Relaxed structures from a DFT study of these cases:
- a Si vacancy with added 2 H near the interface of Si3N4 on Si(001)
- a Si vacancy near the interface of Si3N4 on Si(001)

They can include metastable forms and reference structures, such as a clean host or a free molecule. Learned potentials proposed many of the starting structures, and made any amorphous part.

A periodic cell (H18N72Si162, charge -2), relaxed in r2SCAN:
252
Lattice="11.5491 0 0 0 11.5491 0 0.5542 0.4135 28.1478" pbc="T T T"
N 6.866 3.526 0.023
Si 6.57 8.944 0.04
N 11.402 5.025 0.09
N 6.559 10.632 0.116
H 0.121 5.98 0.296
N 4.044 3.928 0.458
N 4.162 0.217 0.567
Si 9.717 0.449 0.805
Si 9.924 4.55 0.98
Si 9.727 8.462 0.964
Si 2.486 3.456 1.144
Si 5.646 3.79 1.213
Si 2.553 11.513 1.235
Si 2.826 7.713 1.332
Si 5.651 11.405 1.411
Si 5.223 7.821 1.546
Si 9.97 2.356 2.227
Si 2.135 5.651 2.351
Si 9.775 6.377 2.381
Si 5.892 5.793 2.516
Si 9.641 10.186 2.491
Si 5.997 1.906 2.58
Si 2.173 9.626 2.579
Si 2.272 1.796 2.704
Si 5.727 9.664 2.933
Si 8.039 2.139 3.738
Si 0.192 6.03 3.709
Si 0.206 2.126 3.798
Si 7.881 6.025 3.783
Si 0.109 9.856 3.781
Si 3.974 5.748 3.899
Si 7.836 9.817 3.968
Si 4.149 1.907 4.062
Si 3.85 9.709 4.228
Si 0.19 4.083 5.126
Si 7.935 4.053 5.136
Si 0.173 0.198 5.207
Si 7.901 0.241 5.242
Si 0.179 7.891 5.159
Si 4.053 3.902 5.315
Si 3.956 7.673 5.335
Si 7.862 7.849 5.266
Si 4.012 0.096 5.504
Si 9.837 4.026 6.537
Si 9.819 0.146 6.618
Si 2.07 3.997 6.584
Si 6.024 3.996 6.582
Si 2.03 7.806 6.64
Si 5.935 7.796 6.625
Si 9.827 7.804 6.577
Si 2.021 0.17 6.706
Si 6.018 0.153 6.702
Si 9.822 2.119 7.938
Si 2.049 2.118 8.011
Si 5.981 2.111 8.004
Si 2.067 5.888 7.995
Si 5.97 5.887 7.994
Si 9.833 5.895 7.987
Si 2.075 9.731 7.995
Si 5.977 9.718 7.993
Si 9.819 9.72 7.957
Si 4.014 2.107 9.329
Si 7.92 2.113 9.337
Si 4.013 5.886 9.34
Si 4.025 9.738 9.331
Si 7.902 9.693 9.343
Si 11.695 2.111 9.377
Si 0.195 5.855 9.402
Si 7.891 5.891 9.35
Si 11.72 9.701 9.369
Si 4.03 11.689 10.634
Si 7.902 11.682 10.599
Si 11.725 11.681 10.643
Si 4.017 7.8 10.717
Si 0.233 3.974 10.835
Si 4.016 3.995 10.754
Si 7.87 4.01 10.767
Si 7.869 7.78 10.754
Si 11.737 7.772 10.77
Si 5.989 0.217 11.934
Si 2.097 11.72 11.985
Si 9.801 11.658 11.974
Si 5.918 3.923 12.136
Si 9.811 4.033 12.112
Si 2.127 7.77 12.15
Si 5.915 7.785 12.123
Si 9.796 7.756 12.122
Si 2.185 3.875 12.253
Si 9.804 2.038 13.3
Si 2.096 9.812 13.334
Si 5.939 9.851 13.269
Si 9.787 9.742 13.355
Si 5.71 1.974 13.467
Si 5.873 5.839 13.547
Si 2.332 1.869 13.604
Si 2.145 5.843 13.602
Si 9.796 5.894 13.611
Si 7.804 2.007 14.467
Si 11.754 1.982 14.564
Si 4.034 10.225 14.589
Si 7.839 9.749 14.662
Si 11.708 9.774 14.705
Si 7.79 5.838 14.93
Si 11.767 5.897 14.995
Si 4.019 5.824 15.089
Si 3.892 1.025 15.837
Si 4.082 8.275 15.868
Si 7.811 11.74 15.902
Si 11.605 11.72 16.021
Si 7.844 3.717 16.053
Si 11.735 3.754 16.087
Si 7.736 7.887 16.141
Si 11.833 7.976 16.238
Si 3.971 3.483 16.601
H 9.604 9.793 17.136
Si 5.884 0.305 17.241
Si 2.002 0.34 17.329
Si 9.645 0.68 17.273
Si 9.79 3.154 17.26
Si 9.723 8.301 17.289
Si 5.821 8.604 17.384
Si 2.375 8.725 17.353
Si 6.152 3.237 17.646
Si 1.817 3.311 17.755
N 5.84 10.25 18.018
N 2.158 10.318 18.195
N 6.289 1.57 18.448
N 1.559 1.657 18.492
N 2.784 7.48 18.527
N 5.641 7.507 18.738
H 6.425 6.872 18.85
H 6.464 10.267 18.83
N 9.809 4.016 18.863
N 6.662 4.37 18.942
H 11.584 7.227 18.905
N 1.336 4.556 18.951
N 4.033 5.16 19.449
Si 4.191 6.891 19.39
N 11.154 9.918 19.408
Si 9.928 11.174 19.379
Si 1.37 7.384 19.512
Si 9.847 8.729 19.592
Si 8.234 4.09 19.654
Si 11.333 4.267 19.748
Si 1.278 10.198 19.725
Si 0.75 1.381 20.041
N 8.771 10.082 20.115
Si 6.424 1.708 20.186
Si 5.382 4.338 20.171
Si 2.476 4.947 20.246
N 10.648 0.864 20.267
H 10.022 1.646 20.429
N 1.663 8.791 20.517
N 7.831 2.639 20.607
N 5.118 2.737 20.692
N 0.486 2.938 20.653
N 1.753 6.389 20.803
N 1.598 11.564 20.79
H 4.002 10.257 20.865
N 9.316 7.776 20.982
H 6.145 8.705 21.004
N 8.4 5.067 21.082
N 4.172 7.216 21.185
N 10.962 5.089 21.27
N 5.999 0.585 21.492
Si 2.593 7.775 21.504
H 6.521 5.817 21.611
Si 8.365 9.232 21.575
N 5.785 5.124 21.67
Si 9.604 6.165 21.67
N 6.634 9.243 21.719
N 3.081 4.412 21.804
N 3.995 10.418 21.875
Si 11.249 3.507 22.034
Si 8.3 3.606 21.98
Si 4.895 1.82 22.136
Si 4.286 5.737 22.195
Si 2.654 11.499 22.202
Si 5.71 10.596 22.271
N 3.18 1.599 22.353
N 9.786 2.798 22.38
H 11.594 8.759 22.443
Si 2.508 3.132 22.813
H 11.026 11.584 22.791
N 11.315 7.991 23.043
N 2.415 8.106 23.098
N 0.824 3.059 23.209
N 8.967 9.55 23.224
N 9.294 6.429 23.413
N 7.991 3.819 23.702
N 5.446 2.043 23.808
Si 9.822 8.097 23.815
N 2.106 10.862 23.795
N 10.897 11.533 23.802
N 8.228 0.954 23.855
Si 9.107 2.429 23.893
N 4.219 5.964 23.912
Si 1.115 7.45 23.916
N 6.059 10.834 23.99
N 1.362 5.808 24.091
H 4.439 7.935 24.223
Si 9.233 11.087 24.167
Si 2.676 9.271 24.299
Si 6.593 0.892 24.434
N 3.085 3.541 24.362
H 0.595 5.296 24.515
Si 8.396 5.335 24.467
Si 2.829 5.215 24.737
N 4.307 8.833 24.681
Si 11.991 2.755 24.829
Si 0.804 11.55 24.763
N 7.045 6.305 24.881
Si 5.495 5.647 25.008
N 10.282 2.519 25.063
Si 4.467 2.802 25.055
N 1.417 8.45 25.315
Si 5.565 9.779 25.27
N 1.296 1.495 25.528
N 10.106 8.402 25.544
N 5.242 4.143 25.782
N 8.815 10.839 25.848
N 11.951 4.091 25.899
N 9.118 4.891 26.005
N 11.893 10.724 26.138
N 6.584 1.012 26.183
Si 10.31 3.728 26.241
Si 11.672 9.044 26.249
N 3.931 1.736 26.307
N 6.992 8.84 26.275
Si 8.828 9.226 26.346
Si 6.773 7.077 26.438
N 2.819 5.339 26.483
N 4.756 10.584 26.509
N 5.197 6.521 26.567
Si 2.311 1.718 26.933
Si 5.043 0.638 26.994
H 4.049 10.039 26.982
Si 8.007 11.935 27.026
Si 4.448 5.062 27.066
Si 1.422 4.576 27.156
H 10.258 3.252 27.621
Si 8.588 5.082 27.676
N 7.795 6.581 27.684
Si 12.003 11.077 27.819
N 9.041 1.318 27.902
N 2.062 3.18 27.933
H 2.999 8.306 28.048
N 11.611 9.248 28.017
N 2.045 11.881 27.987
H 7.764 2.973 28.119
H 8.39 7.309 28.069
N 8.852 8.999 28.056

A periodic cell (H18N72Si162), relaxed in r2SCAN:
252
Lattice="11.5491 0 0 0 11.5491 0 0.5542 0.4135 28.1478" pbc="T T T"
N 6.868 3.523 0.026
N 11.407 5.023 0.085
Si 6.574 8.944 0.051
N 6.559 10.632 0.115
H 0.125 5.979 0.29
N 4.05 3.932 0.454
N 4.166 0.216 0.564
Si 9.721 0.447 0.809
Si 9.932 4.547 0.983
Si 9.733 8.457 0.972
Si 2.491 3.458 1.145
Si 5.65 3.792 1.218
Si 2.558 11.515 1.238
Si 2.832 7.716 1.343
Si 5.654 11.408 1.413
Si 5.229 7.822 1.56
Si 9.977 2.354 2.233
Si 2.143 5.653 2.358
Si 9.784 6.374 2.387
Si 5.902 5.794 2.527
Si 9.648 10.184 2.5
Si 6.002 1.907 2.587
Si 2.18 9.631 2.588
Si 2.28 1.799 2.708
Si 5.738 9.669 2.942
Si 8.046 2.139 3.748
Si 0.201 6.032 3.718
Si 0.214 2.126 3.805
Si 7.892 6.027 3.796
Si 0.117 9.859 3.793
Si 3.982 5.75 3.906
Si 7.847 9.82 3.984
Si 4.156 1.909 4.069
Si 3.859 9.713 4.236
Si 0.2 4.084 5.134
Si 7.946 4.053 5.148
Si 0.181 0.201 5.221
Si 0.189 7.893 5.17
Si 7.913 0.245 5.259
Si 4.062 3.903 5.322
Si 3.966 7.676 5.341
Si 7.877 7.851 5.285
Si 4.021 0.101 5.514
Si 9.85 4.029 6.549
Si 9.831 0.154 6.642
Si 2.081 3.999 6.591
Si 6.032 3.999 6.591
Si 2.042 7.809 6.65
Si 5.942 7.798 6.637
Si 9.846 7.809 6.602
Si 2.031 0.175 6.719
Si 6.025 0.158 6.715
Si 2.063 2.125 8.023
Si 5.99 2.118 8.018
Si 9.837 2.131 7.963
Si 2.082 5.889 8.003
Si 5.976 5.888 8.006
Si 9.851 5.891 8.007
Si 2.088 9.735 8.006
Si 5.984 9.721 8.003
Si 9.837 9.728 7.986
Si 4.024 2.116 9.347
Si 4.033 9.74 9.346
Si 7.926 2.132 9.352
Si 11.719 2.124 9.402
Si 0.221 5.845 9.424
Si 4.021 5.884 9.356
Si 7.898 5.899 9.357
Si 0.199 9.709 9.399
Si 7.905 9.698 9.356
Si 4.048 11.696 10.645
Si 7.913 11.695 10.598
Si 4.02 7.798 10.73
Si 11.751 11.7 10.671
Si 4.033 3.999 10.785
Si 7.878 4.033 10.784
Si 7.871 7.782 10.767
Si 11.743 7.763 10.784
Si 0.273 3.973 10.885
Si 6.003 0.243 11.938
Si 2.135 11.713 12.022
Si 9.809 11.661 11.971
Si 9.827 4.053 12.117
Si 5.911 7.787 12.138
Si 9.798 7.761 12.128
Si 5.927 3.955 12.171
Si 2.132 7.742 12.162
Si 2.244 3.878 12.339
Si 5.962 9.868 13.248
Si 9.81 2.047 13.273
Si 2.051 9.784 13.321
Si 9.78 9.749 13.351
Si 5.744 2 13.482
Si 5.867 5.867 13.609
Si 9.795 5.905 13.619
Si 2.307 1.838 13.703
Si 2.158 5.856 13.686
Si 7.83 2.025 14.461
Si 4.016 10.174 14.509
Si 11.711 1.966 14.595
Si 7.839 9.757 14.662
Si 11.681 9.776 14.715
Si 7.798 5.865 14.949
Si 11.748 5.91 15.018
Si 4.023 6.034 15.212
Si 3.8 0.713 15.707
Si 4.073 8.358 15.916
Si 7.813 11.755 15.88
Si 7.84 3.735 16.036
Si 11.539 11.711 16.048
Si 11.697 3.757 16.076
Si 7.734 7.911 16.152
Si 11.798 7.985 16.248
Si 5.895 0.321 17.2
H 9.585 9.817 17.151
Si 1.946 0.309 17.312
Si 9.596 0.679 17.307
Si 9.763 3.142 17.279
Si 9.703 8.327 17.313
Si 3.961 4.336 17.393
Si 2.322 8.747 17.35
Si 5.835 8.652 17.391
Si 6.168 3.27 17.643
Si 1.746 3.324 17.751
N 5.85 10.297 18.02
N 2.12 10.319 18.207
N 6.235 1.602 18.404
N 1.586 1.67 18.471
N 2.747 7.465 18.492
N 5.607 7.537 18.724
H 6.449 10.334 18.849
N 9.791 4.014 18.868
N 6.681 4.381 18.939
N 1.269 4.575 18.927
H 11.55 7.22 18.881
H 6.438 7.022 18.994
N 4.003 5.098 19.225
Si 4.157 6.923 19.35
N 11.13 9.917 19.422
Si 9.909 11.175 19.404
Si 1.331 7.382 19.491
Si 9.82 8.732 19.616
Si 8.235 4.09 19.671
Si 1.249 10.198 19.74
Si 11.291 4.269 19.759
Si 0.766 1.388 20.037
Si 5.399 4.307 20.144
N 8.755 10.09 20.147
N 10.661 0.887 20.231
Si 6.41 1.696 20.167
Si 2.393 4.929 20.234
H 10.036 1.666 20.41
N 1.649 8.777 20.496
N 7.818 2.629 20.592
N 0.506 2.952 20.646
N 5.103 2.726 20.665
N 1.715 6.378 20.778
H 4.015 10.303 20.836
N 1.592 11.563 20.787
N 9.29 7.765 20.986
H 6.153 8.729 20.971
N 8.389 5.054 21.099
N 4.122 7.149 21.117
N 10.944 5.08 21.276
N 5.989 0.573 21.463
H 6.512 5.817 21.539
Si 2.559 7.762 21.49
N 5.752 5.15 21.587
Si 8.356 9.224 21.606
N 3.096 4.403 21.735
Si 9.592 6.162 21.689
N 6.622 9.227 21.726
N 3.991 10.409 21.853
Si 11.249 3.496 22.039
Si 8.306 3.58 21.985
Si 4.897 1.805 22.128
Si 4.27 5.724 22.184
Si 2.654 11.489 22.203
N 3.181 1.594 22.325
Si 5.704 10.585 22.274
N 9.79 2.768 22.366
H 11.59 8.8 22.507
Si 2.513 3.121 22.79
H 11.03 11.57 22.794
N 11.314 7.981 23.037
N 2.423 8.093 23.083
N 0.836 3.057 23.198
N 8.967 9.534 23.238
N 9.304 6.417 23.424
N 7.998 3.804 23.696
N 8.235 0.94 23.848
N 5.453 2.032 23.788
Si 9.829 8.084 23.834
N 2.111 10.851 23.784
N 10.903 11.518 23.805
Si 9.116 2.41 23.894
N 4.231 5.953 23.885
Si 1.119 7.44 23.912
N 6.06 10.829 23.982
N 1.375 5.796 24.063
H 4.452 7.929 24.212
Si 9.24 11.076 24.178
N 3.108 3.542 24.321
Si 2.684 9.26 24.295
Si 6.6 0.883 24.433
H 0.612 5.284 24.499
Si 8.401 5.321 24.477
Si 2.837 5.206 24.729
N 4.317 8.828 24.662
Si 12.002 2.751 24.826
Si 0.813 11.544 24.765
N 7.052 6.298 24.872
Si 4.475 2.795 25.043
Si 5.503 5.644 25.002
N 10.296 2.515 25.053
N 1.424 8.442 25.304
Si 5.572 9.771 25.272
N 1.312 1.492 25.517
N 10.115 8.398 25.553
N 5.244 4.14 25.766
N 11.96 4.092 25.886
N 8.821 10.834 25.853
N 9.12 4.874 26.006
N 11.911 10.716 26.14
N 6.589 1.007 26.176
Si 10.321 3.72 26.242
N 3.937 1.735 26.295
N 6.995 8.837 26.271
Si 11.683 9.038 26.256
Si 6.778 7.074 26.434
Si 8.833 9.222 26.356
N 2.825 5.329 26.467
N 5.198 6.518 26.55
N 4.752 10.583 26.498
Si 2.319 1.716 26.934
Si 5.046 0.634 26.991
H 4.06 10.032 26.988
Si 8.012 11.934 27.03
Si 4.454 5.057 27.059
Si 1.426 4.574 27.153
H 10.281 3.239 27.619
Si 8.592 5.075 27.68
N 7.8 6.576 27.675
Si 12.01 11.074 27.824
N 9.048 1.318 27.902
N 2.07 3.181 27.928
N 11.616 9.244 28.021
N 2.051 11.883 27.988
H 7.767 2.97 28.128
H 8.386 7.305 28.073
H 3.007 8.311 28.057
N 8.855 8.995 28.064

A periodic cell (H18N72Si162, charge +1, net moment 1 μB), relaxed in r2SCAN:
252
Lattice="11.5491 0 0 0 11.5491 0 0.5542 0.4135 28.1478" pbc="T T T"
N 6.867 3.523 0.027
N 11.408 5.024 0.088
Si 6.573 8.944 0.051
N 6.56 10.633 0.118
H 0.117 5.985 0.28
N 4.049 3.933 0.457
N 4.166 0.217 0.568
Si 9.721 0.449 0.806
Si 9.932 4.548 0.981
Si 9.731 8.459 0.973
Si 2.491 3.457 1.145
Si 5.65 3.792 1.217
Si 2.558 11.515 1.238
Si 2.831 7.716 1.339
Si 5.655 11.408 1.414
Si 5.228 7.823 1.558
Si 9.977 2.356 2.228
Si 2.14 5.653 2.353
Si 9.782 6.376 2.384
Si 5.901 5.795 2.523
Si 9.645 10.188 2.497
Si 6.003 1.908 2.585
Si 2.178 9.629 2.585
Si 2.279 1.798 2.708
Si 5.736 9.669 2.942
Si 8.048 2.141 3.741
Si 0.198 6.033 3.711
Si 0.213 2.128 3.8
Si 7.892 6.029 3.79
Si 0.113 9.862 3.785
Si 3.98 5.751 3.9
Si 7.846 9.822 3.979
Si 4.156 1.911 4.065
Si 3.856 9.714 4.232
Si 0.198 4.087 5.125
Si 7.946 4.056 5.139
Si 0.18 0.203 5.213
Si 0.185 7.896 5.158
Si 7.912 0.248 5.251
Si 4.06 3.905 5.315
Si 3.964 7.677 5.335
Si 7.877 7.854 5.278
Si 4.018 0.102 5.508
Si 9.848 4.032 6.541
Si 9.831 0.155 6.633
Si 2.077 4.004 6.58
Si 6.032 4.004 6.579
Si 2.035 7.813 6.635
Si 5.942 7.801 6.625
Si 9.846 7.814 6.594
Si 2.027 0.177 6.709
Si 6.025 0.159 6.705
Si 2.057 2.13 8.009
Si 5.989 2.122 8.001
Si 9.838 2.132 7.952
Si 2.072 5.896 7.986
Si 5.977 5.892 7.992
Si 9.853 5.895 7.995
Si 2.08 9.736 7.991
Si 5.984 9.723 7.991
Si 9.84 9.733 7.979
Si 4.022 2.123 9.323
Si 7.924 2.135 9.336
Si 4.014 5.905 9.327
Si 7.901 5.915 9.341
Si 4.028 9.732 9.321
Si 7.905 9.694 9.345
Si 11.718 2.126 9.394
Si 0.218 5.851 9.414
Si 0.2 9.71 9.395
Si 4.027 11.693 10.604
Si 7.932 11.696 10.579
Si 4.013 4.019 10.741
Si 4.014 7.804 10.721
Si 11.75 11.704 10.667
Si 7.902 4.04 10.756
Si 7.87 7.786 10.766
Si 11.741 7.765 10.778
Si 0.267 3.975 10.871
Si 5.987 0.176 11.876
Si 2.143 11.704 12.012
Si 9.812 11.655 11.974
Si 5.92 4.062 12.095
Si 9.829 4.056 12.121
Si 5.903 7.798 12.13
Si 9.798 7.759 12.124
Si 2.128 7.742 12.154
Si 2.245 3.906 12.315
Si 5.934 2.049 13.251
Si 9.848 2.043 13.27
Si 2.047 9.78 13.32
Si 5.953 9.862 13.267
Si 9.782 9.744 13.351
Si 5.862 5.896 13.622
Si 9.798 5.908 13.62
Si 2.356 1.858 13.652
Si 2.157 5.864 13.685
Si 7.866 2.026 14.503
Si 4.003 10.154 14.523
Si 11.764 1.969 14.612
Si 7.841 9.748 14.661
Si 11.681 9.77 14.715
Si 7.801 5.872 14.947
Si 11.749 5.912 15.019
Si 4.014 6.026 15.224
Si 3.777 0.653 15.773
Si 4.068 8.343 15.929
Si 7.821 11.738 15.887
Si 11.541 11.706 16.046
Si 7.835 3.753 16.054
Si 11.702 3.763 16.085
Si 7.737 7.91 16.159
Si 11.798 7.985 16.253
H 9.587 9.817 17.145
Si 5.918 0.318 17.221
Si 1.923 0.293 17.342
Si 9.603 0.68 17.312
Si 9.764 3.145 17.283
Si 9.706 8.329 17.32
Si 3.958 4.335 17.409
Si 5.834 8.644 17.395
Si 2.317 8.739 17.362
Si 6.164 3.27 17.656
Si 1.745 3.322 17.764
N 5.845 10.295 18.017
N 2.113 10.31 18.22
N 6.237 1.599 18.409
N 1.586 1.663 18.477
N 2.741 7.458 18.498
N 5.601 7.537 18.729
N 9.792 4.013 18.867
N 6.681 4.379 18.944
N 1.269 4.571 18.933
H 11.549 7.213 18.885
H 6.356 10.326 18.902
H 6.437 7.046 19.029
N 4.004 5.095 19.227
Si 4.153 6.921 19.36
N 11.126 9.914 19.425
Si 9.907 11.171 19.416
Si 1.327 7.374 19.503
Si 9.813 8.732 19.625
Si 8.236 4.088 19.678
Si 11.29 4.266 19.767
Si 1.242 10.192 19.759
Si 0.766 1.385 20.052
N 10.658 0.889 20.229
Si 6.412 1.693 20.181
Si 5.4 4.304 20.154
Si 2.392 4.922 20.245
N 8.751 10.09 20.152
H 10.035 1.664 20.429
N 1.645 8.768 20.503
N 7.821 2.626 20.594
N 5.104 2.722 20.668
N 0.507 2.951 20.651
N 1.715 6.371 20.786
H 4.014 10.31 20.841
N 1.588 11.558 20.797
N 9.286 7.763 20.987
H 6.141 8.705 20.998
N 8.39 5.051 21.102
N 4.121 7.146 21.122
N 10.943 5.078 21.278
N 5.987 0.568 21.466
H 6.517 5.814 21.548
Si 2.558 7.757 21.501
N 5.753 5.151 21.591
Si 8.352 9.222 21.616
N 3.102 4.397 21.739
Si 9.592 6.161 21.696
N 6.619 9.224 21.733
N 3.99 10.407 21.859
Si 11.249 3.495 22.047
Si 8.308 3.578 21.991
Si 4.895 1.801 22.135
Si 4.271 5.721 22.192
Si 2.655 11.485 22.216
N 3.18 1.591 22.327
Si 5.701 10.581 22.284
N 9.791 2.764 22.367
H 11.591 8.807 22.524
Si 2.514 3.118 22.798
H 11.031 11.57 22.798
N 11.314 7.978 23.039
N 2.423 8.091 23.09
N 0.836 3.055 23.203
N 8.968 9.533 23.241
N 9.304 6.416 23.426
N 8 3.802 23.699
N 8.234 0.938 23.849
N 5.453 2.031 23.791
Si 9.829 8.082 23.84
N 2.11 10.848 23.791
N 10.903 11.517 23.808
Si 9.116 2.407 23.899
N 4.23 5.952 23.89
Si 1.117 7.437 23.919
N 6.059 10.828 23.988
N 1.375 5.793 24.065
H 4.453 7.927 24.22
Si 9.24 11.076 24.183
N 3.108 3.541 24.326
Si 2.684 9.257 24.305
Si 6.6 0.882 24.438
H 0.613 5.281 24.505
Si 8.4 5.32 24.481
Si 2.836 5.205 24.735
N 4.318 8.828 24.668
Si 12.002 2.749 24.831
Si 0.812 11.543 24.771
N 7.052 6.299 24.874
Si 4.476 2.795 25.049
Si 5.503 5.644 25.007
N 10.295 2.515 25.056
N 1.422 8.439 25.31
Si 5.572 9.77 25.279
N 1.312 1.491 25.521
N 10.114 8.397 25.557
N 5.245 4.14 25.77
N 11.961 4.091 25.888
N 8.821 10.835 25.856
N 9.12 4.874 26.009
N 11.908 10.714 26.145
N 6.588 1.007 26.18
Si 10.321 3.721 26.245
N 3.936 1.735 26.299
N 6.994 8.837 26.275
Si 11.682 9.036 26.262
Si 6.778 7.075 26.438
Si 8.833 9.222 26.359
N 2.825 5.33 26.471
N 4.751 10.582 26.504
N 5.198 6.518 26.553
Si 2.319 1.716 26.937
Si 5.046 0.634 26.994
H 4.058 10.033 26.995
Si 8.012 11.935 27.033
Si 4.454 5.057 27.062
Si 1.426 4.574 27.155
H 10.284 3.242 27.623
Si 8.591 5.075 27.682
N 7.799 6.576 27.68
Si 12.01 11.073 27.827
N 9.046 1.322 27.903
N 2.069 3.181 27.932
N 11.617 9.243 28.026
N 2.05 11.883 27.991
H 7.767 2.97 28.127
H 8.387 7.305 28.075
H 3.007 8.31 28.054
N 8.854 8.995 28.067
